Relaxed crystal structures

NaTmO2 (C2/c), relaxed in r2SCAN:
{"group": "C2/c", "cell": {"a": 6.536, "b": 12.962, "c": 5.806, "beta": 122.99}, "sites": [["Na", "4e", 0, 0.0557, 0.25], ["Na", "4e", 0, 0.8198, 0.25], ["Tm", "4e", 0, 0.3067, 0.25], ["Tm", "4e", 0, 0.5672, 0.25], ["O", "8f", 0.2054, 0.4365, 0.2087], ["O", "8f", 0.2299, 0.312, 0.7104]]}

Tm2O3 (P-3m1), relaxed in r2SCAN:
{"group": "P-3m1", "cell": {"a": 3.58, "c": 5.744}, "sites": [["Tm", "2d", "1/3", "2/3", 0.2499], ["O", "2d", "1/3", "2/3", 0.6463], ["O", "1a", 0, 0, 0]]}

TmOF (R-3m), relaxed in r2SCAN:
{"group": "R-3m", "cell": {"a": 3.724, "c": 18.534}, "sites": [["Tm", "6c", 0, 0, 0.2413], ["O", "6c", 0, 0, 0.1213], ["F", "6c", 0, 0, 0.3695]]}

Tm2Yb5O8 (R-3m), relaxed in r2SCAN:
{"group": "R-3m", "cell": {"a": 3.449, "c": 58.631}, "sites": [["Yb", "3a", 0, 0, 0], ["Yb", "6c", 0, 0, 0.3794], ["Yb", "6c", 0, 0, 0.7589], ["Tm", "6c", 0, 0, 0.1408], ["O", "6c", 0, 0, 0.6898], ["O", "6c", 0, 0, 0.0695], ["O", "6c", 0, 0, 0.4487], ["O", "6c", 0, 0, 0.8188]]}

TmLuO3 (R-3), relaxed in r2SCAN:
{"group": "R-3", "cell": {"a": 5.653, "c": 14.862}, "sites": [["Tm", "6c", 0, 0, 0.3576], ["Lu", "6c", 0, 0, 0.1427], ["O", "18f", 0.294, -0.0001, 0.2502]]}

Tm6C2O5 (R-3m), relaxed in r2SCAN:
{"group": "R-3m", "cell": {"a": 3.494, "c": 50.989}, "sites": [["Tm", "6c", 0, 0, 0.3616], ["Tm", "6c", 0, 0, 0.0804], ["Tm", "6c", 0, 0, 0.8042], ["C", "6c", 0, 0, 0.721], ["O", "3a", 0, 0, 0], ["O", "6c", 0, 0, 0.442], ["O", "6c", 0, 0, 0.15]]}

Tm6O7Se2 (P-3m1), relaxed in r2SCAN:
{"group": "P-3m1", "cell": {"a": 3.703, "c": 19.06}, "sites": [["Tm", "2d", "1/3", "2/3", 0.0724], ["Tm", "2d", "1/3", "2/3", 0.7812], ["Tm", "2d", "1/3", "2/3", 0.426], ["O", "1a", 0, 0, 0], ["O", "2d", "1/3", "2/3", 0.8989], ["O", "2d", "1/3", "2/3", 0.1893], ["O", "2d", "1/3", "2/3", 0.5443], ["Se", "2c", 0, 0, 0.3224]]}

TmOF (R-3m), relaxed in PBEsol:
{"group": "R-3m", "cell": {"a": 3.706, "c": 18.465}, "sites": [["Tm", "6c", 0, 0, 0.2412], ["O", "6c", 0, 0, 0.1214], ["F", "6c", 0, 0, 0.3698]]}

Tm2O2Se (P63/mmc), relaxed in r2SCAN:
{"group": "P6_3/mmc", "cell": {"a": 3.754, "c": 13.444}, "sites": [["Tm", "4f", "1/3", "2/3", 0.1035], ["O", "4f", "1/3", "2/3", 0.9371], ["Se", "2b", 0, 0, 0.25]]}
